Relaxed structures from a DFT study of the aqueous cleavage of the Ti-N bond of Ti(OH)3-NH2 (a cluster model of the oxidised surface of a nitride of Ti) by H3PO4; 3 further explicit waters

They can include metastable forms and fragments. Learned potentials proposed many of the starting structures.

The reactants' complex (14 H, 1 N, 10 O, 1 P and 1 Ti atoms, singlet), relaxed in B3LYP-D4 in a continuum of water:
27
pbc="F F F"
O 1.081 3.348 0.438
Ti 0.778 1.768 0.119
O 0.934 1.369 -1.706
O -1.311 1.824 0.044
N 2.785 0.993 0.477
O -0.586 -0.616 -2.545
P -1.314 -1.463 -1.41
O -2.16 -0.541 -0.554
O -0.365 -2.378 -0.699
O -2.272 -2.414 -2.281
O 0.399 0.511 1.731
O -2.07 -0.383 2.155
O 1.505 -1.781 1.109
H -3.005 -1.947 -2.716
H 1.185 2.018 -2.381
H -1.713 0.94 -0.248
H 3.454 1.382 -0.193
H 2.818 -0.028 0.385
H -0.003 0.142 -2.226
H 3.135 1.217 1.413
H -1.696 2.521 -0.511
H 0.851 -0.383 1.621
H -0.547 0.275 1.964
H -2.027 -1.237 2.612
H -2.194 -0.601 1.198
H 0.817 -2.045 0.437
H 1.52 -2.493 1.766

The products' complex (14 H, 1 N, 10 O, 1 P and 1 Ti atoms, singlet), relaxed in B3LYP-D4 in a continuum of water:
27
pbc="F F F"
O -2.145 1.235 0.56
Ti -0.351 1.598 0.148
O 0.376 2.552 1.315
O -0.246 2.351 -1.561
N 2.501 1.171 2.565
O -0.319 -1.949 1.477
P 0.944 -1.441 0.668
O 0.592 -0.06 0.082
O 1.14 -2.404 -0.565
O 2.141 -1.455 1.553
O -2.479 -1.405 0.06
O -0.337 0.354 -3.456
O -0.86 -2.023 -2.164
H -2.552 1.524 1.391
H 1.723 1.729 2.134
H -0.27 1.103 -2.814
H 2.435 0.178 2.238
H 3.404 1.567 2.285
H -1.193 -1.822 0.991
H 0.24 3.163 -1.768
H 0.387 -2.305 -1.253
H -3.355 -1.755 0.282
H -2.508 -0.427 0.229
H 2.426 1.203 3.587
H 0.54 0.299 -3.866
H -0.687 -1.166 -2.628
H -1.547 -1.817 -1.492

An intermediate (14 H, 1 N, 10 O, 1 P and 1 Ti atoms, singlet), relaxed in B3LYP-D4 in a continuum of water:
27
pbc="F F F"
O 0.62 1.123 -1.84
Ti -0.123 -0.438 -1.066
O -1.768 -0.257 -1.034
O 0.396 -2.412 -0.508
N 0.068 -1.391 -3.036
O 1.01 -0.516 3.161
P 0.477 0.446 2.153
O 1.27 1.811 2.223
O 0.566 -0.036 0.698
O -1.037 0.754 2.492
O 1.15 3.086 -0.037
O 0.905 -2.99 2.002
O -2.436 1.861 0.586
H 0.158 1.564 -2.569
H 0.948 -2.132 2.497
H 0.944 2.384 -0.712
H -0.292 -0.775 -3.771
H -0.439 -2.277 -3.12
H 1.046 -1.587 -3.269
H 0.185 -3.488 2.419
H -2.011 2.657 0.228
H 0.033 -3.203 -0.935
H 0.559 -2.637 0.464
H 0.4 3.7 -0.072
H -2.284 1.161 -0.094
H -1.561 1.241 1.774
H 1.216 2.355 1.364

An intermediate (14 H, 1 N, 10 O, 1 P and 1 Ti atoms, singlet), relaxed in B3LYP-D4 in a continuum of water:
27
pbc="F F F"
O 0.833 0.715 -2.998
Ti 0.167 0.711 -1.307
O -0.681 2.288 -1.345
O 0.981 -1.378 -1.288
N -1.666 -0.382 -1.653
O 1.809 -0.215 2.035
P 0.969 0.882 1.264
O 0.796 2.06 2.166
O 1.66 1.218 -0.107
O -0.331 0.246 0.693
O -1.116 3.629 0.942
O 1.2 -2.613 1.103
O -1.406 -2.11 1.502
H 1.327 0.043 -3.493
H 1.614 -3.463 1.313
H -0.915 2.83 -0.537
H -1.536 -1.391 -1.539
H -2.03 -0.226 -2.597
H -2.395 -0.093 -0.996
H 1.689 -1.153 1.701
H -1.118 -1.194 1.267
H 1.105 -1.888 -0.447
H 1.787 -1.519 -1.807
H -0.824 4.552 0.89
H 0.243 -2.666 1.362
H -1.744 -2.049 2.408
H -0.418 3.164 1.469

A reactant or product on its own (5 H, 7 O, 1 P and 1 Ti atoms, singlet), relaxed in B3LYP-D4 in a continuum of water:
14
pbc="F F F"
O 1.05 3.155 -0.052
P 0.583 1.853 -0.559
O -0.97 1.863 -0.886
O 1.337 1.538 -1.925
O 0.818 0.633 0.376
Ti -0.02 -1.007 0.791
O 0.83 -2.348 -0.041
O -1.656 -0.715 0.065
O -0.074 -1.244 2.567
H -1.425 1.005 -0.708
H 1.096 0.693 -2.347
H 0.627 -2.736 -0.909
H -2.494 -0.7 0.56
H 0.299 -1.989 3.069
